Relaxed surfaces of ZrZn2 (Fd-3m)

Miller indices refer to the conventional cell with roughly a = 7.3 Å. A slab's termination, or an adsorbate's site, needn't be the most stable one. Unless it was free, the lattice is the bulk crystal's, which may come from another functional.

A (111) slab (8 Zn and 4 Zr atoms, net moment 4 μB), relaxed in RPBE with the first 6 atoms held:
12
Lattice="5.285 0 0 -2.6425 4.577 0 0 0 22.0122" pbc="T T F"
Zn 0.003 1.528 6.287
Zn 2.639 1.528 6.287
Zn 1.321 3.81 6.287
Zr -1.321 3.814 7.868
Zn 3.964 0.763 8.408
Zr 1.321 2.288 8.947
Zn -1.321 2.304 10.578
Zn -2.629 4.569 10.578
Zn -0.014 4.569 10.578
Zr 1.321 2.288 12.129
Zn -1.321 3.814 12.933
Zr 3.964 0.763 13.076

A (111) slab (8 Zn and 4 Zr atoms, net moment 4.1 μB), relaxed in RPBE with the first 6 atoms held:
12
Lattice="5.285 0 0 -2.6425 4.577 0 0 0 22.0122" pbc="T T F"
Zr 3.964 0.763 6.441
Zn -1.321 3.814 6.597
Zr 1.321 2.288 7.389
Zn 0 0 8.947
Zn 2.643 0 8.947
Zn -1.321 2.288 8.947
Zr 1.321 2.288 10.595
Zn 3.964 0.763 11.081
Zr -1.321 3.814 11.702
Zn -0.001 1.525 13.238
Zn 2.643 1.525 13.238
Zn 1.321 3.815 13.238

A (111) slab with N added as an adsorbate (1 N, 8 Zn and 4 Zr atoms, net moment 1.8 μB), relaxed in RPBE with the first 6 atoms held:
13
Lattice="5.285 0 0 -2.6425 4.577 0 0 0 22.0122" pbc="T T F"
Zn 0.003 1.528 6.287
Zn 2.639 1.528 6.287
Zn 1.321 3.81 6.287
Zr -1.321 3.814 7.868
Zn 3.964 0.763 8.408
Zr 1.321 2.288 8.947
Zn 3.956 2.292 10.527
Zn 2.613 0.013 10.601
Zn 2.632 4.563 10.619
Zr 1.315 2.282 12.213
Zn -1.22 3.818 12.911
Zr 3.896 0.823 13.265
N 2.72 2.36 13.652
